Relaxed structures from a DFT study of an O vacancy near the interface of amorphous Al2O3 on bixbyite In2O3(001)

They can include metastable forms and reference structures, such as a clean host or a free molecule. Learned potentials proposed many of the starting structures, and made any amorphous part.

A reaction's end (Al44H2In48O137, charge +2), relaxed in r2SCAN:
231
Lattice="10.1571 0 0 0 10.1571 0 0 0 26.5713" pbc="T T T"
O 6.569 4.008 0.13
O 1.985 4.554 0.207
O 3.869 9.412 0.327
In 2.644 7.73 0.933
In 0.102 4.949 1.031
In 7.603 7.712 1.135
In 0.207 9.806 1.081
In 7.882 2.676 1.153
In 2.708 2.804 1.193
In 5.297 5.398 1.158
In 5.259 0.527 1.263
O 9.299 1.219 2.099
O 1.177 6.422 2.126
O 6.307 9.065 2.118
O 4.202 4.01 2.219
O 3.987 6.761 2.284
O 1.708 9.131 2.413
O 3.637 1.321 2.53
O 8.755 4.135 2.481
O 6.75 6.298 2.483
O 9.059 8.633 2.461
O 6.486 1.709 2.629
O 1.365 3.619 2.639
In 7.81 0.098 3.319
In 2.643 5.228 3.287
In 0.462 7.737 3.642
In 5.489 7.727 3.628
In 4.892 2.658 3.748
In 9.969 2.674 3.666
In 2.637 0.141 3.971
In 7.76 5.21 4.027
O 3.982 8.7 4.735
O 1.322 1.694 4.821
O 6.411 3.667 4.824
O 9.077 6.795 4.798
O 6.762 9.172 4.842
O 8.719 1.258 4.866
O 3.625 4.127 4.897
O 1.708 6.331 4.868
O 6.288 6.424 5.218
O 1.223 9.098 5.203
O 4.065 1.321 5.272
O 9.175 4.018 5.254
In 0.121 0.485 6.2
In 2.65 2.696 6.204
In 7.745 2.685 6.204
In 5.185 4.89 6.213
In 0.125 5.572 6.197
In 2.644 7.763 6.185
In 7.72 7.765 6.185
In 5.2 9.947 6.173
O 6.299 1.349 7.17
O 1.224 4.038 7.204
O 4.067 6.427 7.196
O 9.147 9.115 7.168
O 3.609 9.192 7.527
O 1.667 1.281 7.574
O 9.066 1.731 7.648
O 6.76 4.112 7.568
O 8.694 6.35 7.56
O 1.305 6.809 7.636
O 6.381 8.735 7.62
O 3.981 3.66 7.667
In 7.712 0.164 8.37
In 2.639 5.236 8.403
In 0.438 2.707 8.741
In 5.533 2.696 8.737
In 4.826 7.784 8.717
In 9.909 7.773 8.723
In 2.635 0.154 9.061
In 7.719 5.246 9.081
O 6.753 1.285 9.941
O 3.971 1.729 9.896
O 9.061 3.662 9.937
O 6.357 6.817 9.858
O 1.281 8.748 9.872
O 8.676 9.216 9.918
O 1.646 4.145 9.974
O 3.587 6.366 9.968
O 1.2 1.363 10.339
O 6.315 4.072 10.331
O 4.044 9.137 10.301
O 9.133 6.437 10.352
In 7.677 7.816 11.232
In 0.072 9.989 11.243
In 5.153 0.526 11.259
In 2.623 2.698 11.266
In 7.695 2.726 11.283
In 0.08 4.882 11.302
In 5.176 5.606 11.267
In 2.64 7.805 11.257
O 4.05 4.037 12.165
O 6.246 9.15 12.216
O 9.112 1.387 12.327
O 1.194 6.413 12.337
O 9.05 8.778 12.63
O 1.646 9.18 12.632
O 6.33 1.814 12.653
O 1.291 3.628 12.74
O 6.723 6.438 12.651
O 3.969 6.886 12.726
O 3.531 1.266 12.769
O 8.716 4.154 12.828
In 7.637 0.152 13.381
In 2.674 5.257 13.385
In 0.395 7.771 13.74
In 4.701 2.641 13.833
In 10.007 2.611 13.845
H 6.322 3.966 13.86
In 5.476 7.812 13.879
In 2.572 0.009 14.232
In 7.826 5.496 14.16
H 5.931 4.433 14.347
O 3.684 4.152 14.816
O 8.93 7.054 14.908
O 6.93 9.013 14.886
O 4.329 9.315 14.884
O 8.815 0.936 15.13
O 1.167 1.39 15.076
O 6.077 1.712 15.309
O 2.061 6.243 15.256
O 6.1 6.001 15.41
O 1.101 8.865 15.431
O 8.874 3.558 15.59
Al 7.712 2.083 15.895
Al 8.03 8.222 15.93
Al 5.012 0.385 15.995
Al 0.1 0.161 16.058
O 3.528 1.336 16.248
O 1.499 3.797 16.337
Al 3.023 4.893 16.291
Al 2.007 2.084 16.728
Al 10.051 4.375 16.745
Al 1.52 7.143 16.716
O 9.137 9.18 16.945
Al 5.961 5.437 17.103
O 10.082 6.149 17.079
O 4.64 4.196 17.19
O 7.319 7.465 17.351
O 5.84 9.906 17.39
O 0.72 1.069 17.534
O 7.642 4.865 17.534
O 7.511 2.009 17.617
O 2.817 6.128 17.63
Al 8.529 6.311 17.997
O 1.314 8.432 17.993
Al 5.948 8.299 18.386
O 2.417 2.87 18.494
O 9.768 3.898 18.483
Al 9.79 8.635 18.505
Al 4.187 3.23 18.618
Al 7.989 3.408 18.592
O 5.607 6.332 18.645
Al 6.537 0.806 18.692
O 4.18 8.292 18.738
Al 3.779 6.457 19.23
Al 2.59 8.775 19.195
Al 0.832 0.911 19.334
O 4.94 1.702 19.293
O 9.106 7.226 19.388
Al 1.149 3.67 19.534
O 6.905 9.346 19.511
O 6.631 3.79 19.593
O 2.447 0.285 19.719
O 9.75 9.842 19.732
O 4.141 4.564 19.786
O 7.629 1.473 20.046
O 2.268 7.313 20.107
O 0.325 2.286 20.3
Al 5.872 5.307 20.421
O 1.817 4.79 20.681
Al 8.174 9.986 20.744
Al 3.952 0.982 20.751
Al 6.48 2.6 20.956
O 4.603 6.587 20.97
O 7.354 5.84 21.125
Al 8.591 6.968 21.148
Al 1.573 6.393 21.435
O 3.102 2.405 21.512
Al 3.663 4.144 21.539
O 5.565 1.247 21.742
O 3.749 9.533 21.743
Al 9.377 2.369 21.75
O 5.487 4.016 21.806
O 7.9 8.491 21.805
O 10.018 6.257 21.941
O 7.819 3.097 22.026
O 9.11 0.649 22.113
Al 4.077 7.77 22.142
O 0.27 3.462 22.65
O 2.451 7.297 22.718
O 1.47 0.958 22.941
Al 1.938 2.812 22.983
O 2.891 4.429 23.104
Al 6.872 4.13 23.179
Al 2.925 10.155 23.177
Al 10.15 0.076 23.434
Al 9.952 5.057 23.362
Al 6.949 8.341 23.357
Al 5.7 1.164 23.502
O 5.238 7.797 23.485
O 0.139 8.557 23.909
O 6.893 10.046 24.003
O 4.073 0.941 24.11
O 8.411 4.715 24.087
O 6.132 5.452 24.066
O 6.164 2.717 24.172
O 7.986 7.397 24.385
O 0.916 5.866 24.468
Al 1.785 7.637 24.466
O 2.531 9.289 24.599
O 1.741 3.003 24.741
O 9.486 1.038 24.815
Al 4.87 6.378 24.877
Al 2.464 4.8 25.053
Al 7.501 5.834 25.22
O 3.167 6.755 25.319
Al 7.916 0.354 25.413
Al 9.475 7.786 25.383
Al 0.472 2.198 25.638
O 4.267 4.6 25.556
Al 5.337 3.187 25.68
Al 3.206 0.418 25.751
O 6.079 6.742 26.242
O 0.905 8.047 26.282
O 8.615 9.138 26.308
O 4.223 1.946 26.441
O 6.903 1.196 26.508
O 8.818 6.339 26.49
O 1.58 1.082 26.568
O 9.587 3.205 26.566

A reaction's end (Al44H2In48O137, charge +2), relaxed in r2SCAN:
231
Lattice="10.1571 0 0 0 10.1571 0 0 0 26.5713" pbc="T T T"
O 6.52 4.059 0.093
O 1.975 4.53 0.278
O 3.889 9.481 0.333
In 2.686 7.783 0.949
In 7.885 2.707 1.107
In 0.093 4.971 1.083
In 7.609 7.766 1.14
In 0.219 9.843 1.06
In 5.298 0.582 1.239
In 2.715 2.795 1.23
In 5.355 5.44 1.252
O 9.319 1.254 2.084
O 1.206 6.452 2.134
O 6.316 9.109 2.127
O 4.213 4.04 2.222
O 4.012 6.801 2.329
O 1.726 9.18 2.403
O 3.67 1.347 2.537
O 8.744 4.144 2.476
O 6.797 6.35 2.52
O 9.079 8.673 2.46
O 6.511 1.757 2.612
O 1.378 3.643 2.678
In 7.83 0.136 3.311
In 2.661 5.257 3.301
In 0.483 7.773 3.638
In 9.978 2.686 3.669
In 5.52 7.772 3.655
In 4.923 2.687 3.752
In 2.664 0.168 3.976
In 7.794 5.237 4.049
O 4.006 8.738 4.749
O 1.348 1.715 4.827
O 6.442 3.693 4.827
O 9.108 6.822 4.797
O 6.793 9.207 4.847
O 8.741 1.282 4.864
O 3.657 4.153 4.902
O 1.732 6.363 4.875
O 6.319 6.452 5.234
O 1.251 9.121 5.2
O 4.098 1.351 5.272
O 9.208 4.042 5.258
In 0.153 0.507 6.201
In 2.683 2.72 6.206
In 7.775 2.709 6.211
In 5.218 4.913 6.223
In 0.16 5.598 6.201
In 2.671 7.789 6.191
In 7.755 7.793 6.189
In 5.229 9.979 6.183
O 6.33 1.377 7.182
O 1.261 4.063 7.213
O 4.094 6.448 7.192
O 9.185 9.135 7.166
O 3.64 9.218 7.532
O 1.709 1.3 7.579
O 9.105 1.748 7.642
O 6.794 4.132 7.567
O 8.735 6.375 7.551
O 1.345 6.83 7.643
O 6.413 8.767 7.616
O 4.015 3.676 7.675
In 7.749 0.184 8.367
In 2.677 5.255 8.412
In 0.486 2.72 8.738
In 4.858 7.803 8.71
In 9.955 7.799 8.725
In 5.565 2.718 8.753
In 2.675 0.177 9.075
In 7.772 5.257 9.072
O 6.403 6.829 9.805
O 4.008 1.754 9.936
O 9.119 3.683 9.9
O 1.324 8.774 9.882
O 8.722 9.244 9.91
O 6.791 1.29 9.95
O 1.707 4.149 10.002
O 3.626 6.381 9.965
O 1.235 1.385 10.345
O 6.362 4.07 10.327
O 9.196 6.453 10.334
O 4.086 9.153 10.303
In 5.233 5.617 11.239
In 7.715 7.834 11.191
In 5.198 0.533 11.268
In 2.636 2.694 11.318
In 7.783 2.717 11.263
In 0.152 4.905 11.293
In 2.678 7.827 11.269
In 0.114 10.015 11.263
O 4.102 4.042 12.205
O 6.283 9.166 12.22
O 9.178 1.391 12.376
O 1.243 6.433 12.359
O 6.802 6.427 12.54
O 9.08 8.782 12.605
O 1.672 9.199 12.648
O 6.428 1.851 12.671
O 8.777 4.116 12.7
O 4.035 6.882 12.68
O 3.565 1.272 12.81
O 1.383 3.665 12.842
In 7.698 0.122 13.394
In 2.766 5.299 13.405
In 4.814 2.663 13.749
In 0.399 7.794 13.745
In 9.982 2.716 13.94
In 5.535 7.783 13.868
In 7.948 5.467 14.027
In 2.546 0.035 14.282
O 4.143 4.377 14.889
O 8.961 7.042 14.87
O 6.971 8.985 14.898
O 4.186 9.053 14.958
O 1.032 1.373 15.096
O 8.67 1.103 15.188
O 5.736 1.357 15.221
H 6.743 3.497 15.207
O 6.242 6.066 15.157
O 2.198 6.216 15.265
O 9.144 4.151 15.48
O 1.123 8.855 15.455
Al 7.255 1.911 15.816
Al 5.727 4.653 16.014
Al 7.987 8.076 15.967
Al 4.774 0.131 16.077
Al 10.149 0.123 16.119
O 3.318 1.127 16.255
O 1.6 3.81 16.309
Al 3.041 4.9 16.33
H 8.038 4.605 16.537
Al 1.898 2.04 16.75
Al 1.666 7.271 16.666
Al 0.095 4.708 16.761
O 9.13 9.036 16.944
O 4.571 4.044 17.174
O 0.118 6.435 17.18
O 7.377 4.745 17.284
O 7.071 7.516 17.353
O 7.268 2.005 17.528
O 5.601 9.856 17.547
O 0.61 1.044 17.554
O 2.829 6.085 17.662
O 1.442 8.46 18.028
O 9.736 3.864 18.327
Al 7.554 6.195 18.41
Al 9.849 8.087 18.383
O 2.397 2.784 18.453
Al 4.122 3.178 18.615
Al 5.873 8.266 18.583
Al 6.461 0.799 18.698
Al 8.055 3.146 18.661
O 4.144 7.994 18.951
Al 0.753 0.677 19.303
Al 2.599 8.7 19.347
O 4.979 1.781 19.357
Al 1.076 3.574 19.408
Al 3.352 6.21 19.421
O 6.188 6.584 19.388
O 8.88 6.885 19.432
O 6.831 9.444 19.608
O 9.734 9.499 19.624
O 6.926 4.003 19.683
O 4.254 4.55 19.689
O 2.455 0.255 19.756
O 7.735 1.619 19.875
O 0.286 2.169 20.197
O 1.843 4.881 20.264
O 2.113 7.317 20.306
Al 5.93 5.355 20.636
Al 8.26 9.767 20.684
Al 3.955 0.991 20.791
Al 6.496 2.625 20.922
O 4.31 6.283 21.215
Al 8.582 6.751 21.264
O 3.123 2.466 21.512
Al 3.711 4.225 21.451
Al 9.32 2.278 21.647
O 5.6 1.229 21.7
Al 1.668 6.166 21.662
O 5.466 3.948 21.789
O 7.306 5.681 21.75
O 7.911 8.342 21.794
O 3.758 9.509 21.769
O 9.137 0.539 22.005
O 10.06 6.107 22.015
O 7.795 2.979 22.07
Al 4.003 7.73 22.214
O 0.19 3.404 22.538
O 2.525 4.677 22.696
Al 1.866 2.859 22.848
O 1.479 0.973 22.912
O 2.408 7.363 22.864
Al 6.963 4.239 23.109
Al 2.929 0.004 23.196
Al 0.002 0.07 23.402
Al 9.969 4.966 23.438
Al 6.96 8.279 23.36
Al 5.751 1.182 23.467
O 5.234 7.746 23.494
O 0.113 8.57 23.943
O 6.922 10.019 23.967
O 4.115 0.941 24.088
O 6.186 2.734 24.14
O 8.443 4.66 24.183
O 6.135 5.398 24.168
O 7.967 7.357 24.441
O 1.699 3.146 24.617
O 0.879 5.876 24.567
Al 1.767 7.716 24.553
O 2.5 9.369 24.652
O 9.501 1.073 24.762
Al 4.847 6.366 24.899
Al 2.355 4.886 25.173
O 4.133 4.593 25.312
Al 7.492 5.777 25.295
Al 7.937 0.364 25.373
O 3.15 6.818 25.444
Al 9.457 7.774 25.401
Al 0.487 2.258 25.579
Al 5.297 3.276 25.568
Al 3.244 0.489 25.746
O 6.034 6.746 26.291
O 0.892 8.08 26.313
O 8.623 9.16 26.3
O 4.239 2.017 26.418
O 1.606 1.174 26.526
O 6.948 1.197 26.499
O 9.607 3.239 26.552
O 8.806 6.346 26.552

A reaction's end (Al44H2In48O137, charge +2), relaxed in r2SCAN:
231
Lattice="10.1571 0 0 0 10.1571 0 0 0 26.5713" pbc="T T T"
O 6.484 4.051 0.112
O 1.986 4.516 0.296
O 3.893 9.5 0.35
In 2.7 7.799 0.956
In 7.887 2.721 1.109
In 0.1 4.979 1.098
In 7.617 7.781 1.142
In 0.228 9.859 1.061
In 5.31 0.598 1.242
In 2.717 2.786 1.255
In 5.376 5.455 1.28
O 9.331 1.268 2.092
O 1.219 6.458 2.14
O 6.324 9.122 2.133
O 4.216 4.053 2.233
O 4.025 6.816 2.343
O 1.733 9.196 2.411
O 8.748 4.154 2.483
O 6.816 6.368 2.533
O 9.089 8.685 2.467
O 3.684 1.354 2.553
O 6.522 1.768 2.624
O 1.385 3.653 2.693
In 7.843 0.148 3.313
In 2.673 5.268 3.31
In 0.495 7.787 3.641
In 9.986 2.692 3.677
In 5.533 7.789 3.664
In 4.938 2.7 3.761
In 2.676 0.176 3.988
In 7.809 5.25 4.059
O 1.362 1.726 4.838
O 6.457 3.706 4.835
O 9.125 6.834 4.804
O 4.021 8.752 4.763
O 8.755 1.29 4.875
O 3.671 4.166 4.912
O 1.747 6.377 4.882
O 6.808 9.221 4.853
O 6.334 6.467 5.242
O 1.264 9.132 5.211
O 4.112 1.364 5.283
O 9.224 4.053 5.264
In 0.17 0.52 6.213
In 2.698 2.733 6.212
In 7.795 2.721 6.219
In 5.233 4.927 6.228
In 0.178 5.608 6.205
In 2.686 7.802 6.201
In 7.772 7.808 6.192
In 5.247 9.994 6.189
O 6.35 1.39 7.187
O 1.277 4.074 7.22
O 4.111 6.463 7.199
O 9.202 9.147 7.178
O 3.659 9.233 7.546
O 1.732 1.312 7.591
O 6.812 4.146 7.569
O 8.751 6.388 7.553
O 6.432 8.781 7.62
O 9.128 1.759 7.655
O 4.033 3.688 7.681
O 1.359 6.84 7.651
In 7.768 0.195 8.375
In 2.695 5.266 8.415
In 4.878 7.824 8.715
In 9.967 7.806 8.73
In 0.518 2.726 8.754
In 5.587 2.729 8.752
In 2.709 0.202 9.088
In 7.783 5.278 9.071
O 6.42 6.857 9.815
O 4.043 1.772 9.948
O 9.142 3.7 9.893
O 1.348 8.787 9.873
O 8.733 9.248 9.929
O 6.811 1.298 9.953
O 1.74 4.157 10.008
O 3.641 6.404 9.964
O 6.379 4.095 10.319
O 9.199 6.466 10.341
O 4.117 9.18 10.326
O 1.281 1.395 10.373
In 7.796 2.744 11.244
In 5.233 5.641 11.232
In 7.728 7.838 11.22
In 5.222 0.561 11.305
In 2.703 2.72 11.337
In 0.166 4.917 11.286
In 2.693 7.848 11.265
In 0.147 10.002 11.252
O 4.164 4.065 12.233
O 9.22 1.393 12.334
O 1.264 6.444 12.316
O 6.3 9.178 12.296
O 6.752 6.452 12.549
O 6.473 1.844 12.645
O 9.098 8.785 12.624
O 8.795 4.122 12.7
O 4.031 6.94 12.687
O 1.672 9.198 12.662
O 1.414 3.684 12.816
O 3.635 1.341 12.865
In 7.756 0.173 13.37
In 2.792 5.329 13.381
In 4.963 2.726 13.841
In 10.055 2.654 13.835
In 0.397 7.733 13.753
In 5.498 7.871 13.904
In 7.75 5.375 14.01
In 2.553 0.076 14.242
H 6.59 3.844 14.829
O 8.89 6.931 14.787
O 4.11 4.477 14.895
O 4.159 9.118 15.003
O 7.043 9.14 15.034
O 1.049 1.366 15.076
O 8.71 0.953 15.24
O 2.061 6.238 15.2
O 6.179 6.305 15.245
O 5.759 1.365 15.268
O 9.176 3.988 15.408
O 1.105 8.829 15.47
H 8.468 3.432 15.764
Al 7.956 7.928 15.94
Al 10.143 0.074 16.097
Al 4.668 0.213 16.14
Al 7.173 0.711 16.144
Al 5.76 4.794 16.093
O 3.28 1.202 16.349
O 1.526 3.834 16.289
Al 2.986 4.903 16.259
Al 1.566 7.303 16.625
Al 1.822 2.059 16.767
Al 0.016 4.731 16.753
O 9.072 8.991 16.91
O 0.016 6.443 17.117
O 4.517 4.094 17.197
O 7.272 4.773 17.254
O 5.963 10.025 17.308
O 7.066 7.516 17.393
O 0.596 0.975 17.544
O 7.392 1.871 17.547
O 2.742 6.11 17.561
O 1.346 8.361 18.114
O 9.617 3.827 18.208
Al 7.844 3.385 18.301
O 2.301 2.807 18.443
Al 7.443 6.152 18.416
Al 9.728 8.074 18.394
O 4.183 8.512 18.51
Al 4.05 3.155 18.618
Al 5.872 8.24 18.568
Al 6.485 0.818 18.799
Al 0.691 0.591 19.305
O 4.906 1.725 19.316
Al 0.878 3.503 19.328
Al 2.824 5.806 19.277
Al 2.675 8.683 19.265
O 6.049 6.56 19.388
O 8.795 6.842 19.43
O 6.737 9.384 19.605
O 9.626 9.459 19.624
O 6.853 3.896 19.656
O 2.373 0.197 19.81
O 3.989 4.512 19.766
O 1.403 5.011 19.997
O 7.662 1.41 20.09
O 0.215 2.102 20.158
O 2.465 7.23 20.302
Al 5.939 5.386 20.719
Al 8.161 9.805 20.709
Al 3.925 0.962 20.801
Al 6.529 2.572 20.96
Al 8.573 6.772 21.27
Al 9.27 2.217 21.607
O 3.146 2.467 21.559
Al 3.828 4.242 21.596
O 4.494 6.122 21.565
O 5.549 1.217 21.723
O 7.376 5.622 21.733
Al 1.649 6.205 21.668
O 5.534 3.885 21.792
O 7.84 8.339 21.803
O 3.774 9.473 21.782
O 9.162 0.488 22.035
O 10.062 6.175 22.035
O 7.794 2.934 22.129
Al 4.027 7.678 22.236
O 0.146 3.381 22.472
O 2.382 4.695 22.48
Al 1.814 2.838 22.784
O 1.499 0.961 22.929
O 2.395 7.383 22.858
Al 6.999 4.214 23.136
Al 2.95 10.138 23.206
Al 0.021 0.068 23.421
Al 9.996 4.95 23.411
Al 6.942 8.307 23.395
Al 5.742 1.186 23.48
O 5.219 7.795 23.578
O 0.123 8.568 23.965
O 6.928 10.043 23.985
O 4.119 0.929 24.118
O 6.187 2.733 24.165
O 8.478 4.669 24.193
O 6.167 5.404 24.167
O 7.969 7.382 24.457
O 1.663 3.205 24.557
O 0.902 5.878 24.555
Al 1.769 7.717 24.562
O 2.503 9.365 24.671
O 9.517 1.083 24.777
Al 4.861 6.378 24.885
O 4.106 4.586 25.188
Al 2.341 4.907 25.21
Al 7.515 5.799 25.286
Al 7.95 0.385 25.38
Al 9.462 7.792 25.413
O 3.153 6.813 25.469
Al 0.494 2.29 25.565
Al 5.273 3.292 25.563
Al 3.248 0.495 25.75
O 6.039 6.739 26.298
O 0.896 8.084 26.334
O 8.632 9.177 26.311
O 4.236 2.036 26.429
O 1.616 1.206 26.516
O 6.964 1.201 26.52
O 9.615 3.256 26.559
O 8.815 6.356 26.559

A reaction's end (Al44H2In48O137, charge +2), relaxed in HSE06:
231
Lattice="10.1571 0 0 0 10.1571 0 0 0 26.5713" pbc="T T T"
O 6.468 4.014 0.15
O 1.958 4.502 0.276
O 3.879 9.494 0.352
In 2.687 7.792 0.96
In 7.876 2.698 1.118
In 0.092 4.957 1.094
In 0.217 9.85 1.079
In 5.297 0.579 1.246
In 2.719 2.794 1.246
In 7.62 7.767 1.154
In 5.365 5.44 1.274
O 9.314 1.253 2.101
O 1.201 6.442 2.142
O 6.32 9.104 2.132
O 4.202 4.051 2.24
O 4.013 6.801 2.331
O 1.719 9.179 2.413
O 3.671 1.349 2.549
O 8.744 4.14 2.484
O 6.801 6.354 2.53
O 9.081 8.678 2.475
O 6.502 1.743 2.624
O 1.378 3.639 2.688
In 7.827 0.137 3.321
In 2.657 5.254 3.309
In 0.484 7.769 3.643
In 9.98 2.684 3.678
In 5.523 7.776 3.66
In 4.921 2.689 3.759
In 2.667 0.167 3.985
In 7.797 5.236 4.056
O 1.35 1.711 4.837
O 6.441 3.695 4.832
O 9.111 6.818 4.804
O 4.011 8.739 4.755
O 8.745 1.285 4.87
O 3.659 4.15 4.913
O 1.731 6.364 4.878
O 6.793 9.205 4.852
O 6.322 6.452 5.236
O 1.256 9.121 5.202
O 4.1 1.35 5.278
O 9.207 4.044 5.262
In 0.155 0.507 6.204
In 2.686 2.718 6.212
In 7.776 2.71 6.214
In 5.219 4.914 6.225
In 0.161 5.597 6.205
In 2.673 7.788 6.193
In 7.756 7.793 6.192
In 5.231 9.981 6.187
O 6.335 1.377 7.184
O 1.266 4.064 7.218
O 4.093 6.448 7.194
O 9.184 9.137 7.166
O 3.643 9.215 7.535
O 1.709 1.302 7.584
O 9.109 1.747 7.64
O 6.794 4.132 7.568
O 8.738 6.378 7.554
O 1.344 6.828 7.641
O 6.413 8.771 7.615
O 4.019 3.68 7.678
In 7.752 0.187 8.364
In 2.679 5.256 8.412
In 0.485 2.722 8.738
In 4.86 7.804 8.707
In 9.957 7.8 8.722
In 5.568 2.721 8.751
In 2.677 0.178 9.074
In 7.772 5.259 9.071
O 6.403 6.83 9.803
O 6.792 1.299 9.943
O 4.012 1.753 9.937
O 9.12 3.687 9.9
O 1.325 8.777 9.881
O 8.726 9.244 9.903
O 1.704 4.151 10
O 3.628 6.386 9.963
O 1.239 1.387 10.342
O 6.364 4.076 10.322
O 9.196 6.454 10.328
O 4.084 9.156 10.298
In 5.234 5.62 11.235
In 7.718 7.835 11.183
In 5.204 0.535 11.256
In 2.638 2.699 11.313
In 7.78 2.724 11.259
In 0.153 4.909 11.289
In 2.682 7.83 11.266
In 0.115 10.021 11.254
O 4.098 4.048 12.205
O 6.292 9.175 12.206
O 9.173 1.395 12.372
O 1.246 6.434 12.364
O 6.801 6.435 12.533
O 9.082 8.793 12.588
O 1.672 9.201 12.639
O 6.425 1.85 12.66
O 8.779 4.124 12.694
O 4.036 6.88 12.675
O 3.563 1.28 12.806
O 1.38 3.669 12.832
In 7.7 0.123 13.385
In 2.769 5.3 13.405
In 4.815 2.656 13.738
In 0.391 7.806 13.727
In 9.984 2.717 13.928
In 5.541 7.786 13.852
In 7.946 5.466 14.019
In 2.548 0.032 14.273
O 8.96 7.041 14.844
O 4.142 4.355 14.886
O 6.979 8.973 14.877
O 4.2 9.069 14.93
O 1.026 1.364 15.082
O 6.245 6.046 15.143
O 8.666 1.093 15.181
O 5.738 1.365 15.221
H 6.749 3.492 15.212
O 2.214 6.198 15.27
O 1.123 8.845 15.437
O 9.143 4.135 15.467
Al 7.26 1.9 15.822
Al 5.712 4.641 15.998
Al 7.991 8.067 15.953
Al 0.001 0.112 16.107
Al 4.776 0.133 16.068
O 3.313 1.118 16.233
O 1.596 3.796 16.307
Al 3.036 4.885 16.334
H 8.026 4.604 16.544
Al 1.899 2.029 16.74
Al 1.654 7.24 16.669
Al 0.086 4.687 16.753
O 9.136 9.025 16.928
O 4.566 4.045 17.174
O 0.104 6.414 17.161
O 7.382 4.742 17.294
O 7.073 7.517 17.344
O 0.622 1.027 17.544
O 7.269 1.999 17.533
O 5.596 9.859 17.543
O 2.813 6.067 17.666
O 1.436 8.435 18.024
O 9.733 3.852 18.323
O 2.398 2.775 18.446
Al 7.559 6.202 18.404
Al 9.843 8.094 18.376
Al 4.12 3.176 18.616
Al 5.872 8.265 18.578
Al 6.454 0.802 18.701
Al 8.047 3.149 18.661
O 4.144 7.982 18.94
Al 0.759 0.675 19.296
Al 2.601 8.689 19.337
O 4.973 1.778 19.358
Al 1.078 3.57 19.398
Al 3.333 6.194 19.424
O 6.198 6.586 19.387
O 8.882 6.892 19.426
O 6.831 9.448 19.601
O 9.732 9.505 19.612
O 6.922 3.998 19.689
O 4.256 4.546 19.689
O 2.454 0.24 19.752
O 7.732 1.622 19.881
O 0.287 2.166 20.187
O 1.843 4.889 20.238
O 2.124 7.32 20.315
Al 5.931 5.357 20.633
Al 8.263 9.767 20.677
Al 3.951 0.991 20.797
Al 6.493 2.629 20.928
O 4.307 6.277 21.213
Al 8.582 6.752 21.26
Al 3.714 4.224 21.447
O 3.119 2.466 21.51
Al 9.311 2.275 21.634
O 5.591 1.238 21.706
O 7.309 5.682 21.746
Al 1.674 6.162 21.662
O 5.467 3.954 21.793
O 7.911 8.345 21.788
O 3.756 9.513 21.778
O 9.146 0.536 21.999
O 10.065 6.11 22.008
O 7.791 2.974 22.079
Al 3.999 7.727 22.212
O 0.18 3.404 22.521
O 2.51 4.673 22.671
Al 1.854 2.862 22.839
O 1.483 0.976 22.921
O 2.413 7.358 22.87
Al 6.967 4.244 23.115
Al 2.934 0.01 23.205
Al 0.005 0.079 23.407
Al 9.983 4.968 23.43
Al 6.955 8.295 23.355
Al 5.747 1.195 23.472
O 5.239 7.743 23.486
O 0.124 8.582 23.955
O 6.919 10.031 23.969
O 4.116 0.946 24.099
O 6.182 2.742 24.154
O 8.452 4.688 24.176
O 6.146 5.402 24.18
O 7.971 7.397 24.444
O 1.674 3.158 24.605
O 0.893 5.878 24.562
Al 1.777 7.716 24.56
O 2.511 9.37 24.658
O 9.497 1.078 24.764
Al 4.847 6.355 24.91
Al 2.345 4.881 25.182
O 4.122 4.592 25.29
Al 7.508 5.827 25.271
Al 7.937 0.366 25.378
Al 9.466 7.8 25.411
O 3.156 6.819 25.465
Al 0.481 2.267 25.586
Al 5.283 3.276 25.579
Al 3.238 0.493 25.756
O 6.042 6.729 26.299
O 0.901 8.089 26.324
O 8.633 9.173 26.318
O 4.226 2.016 26.428
O 1.596 1.182 26.534
O 6.949 1.184 26.514
O 8.808 6.364 26.549
O 9.593 3.235 26.564
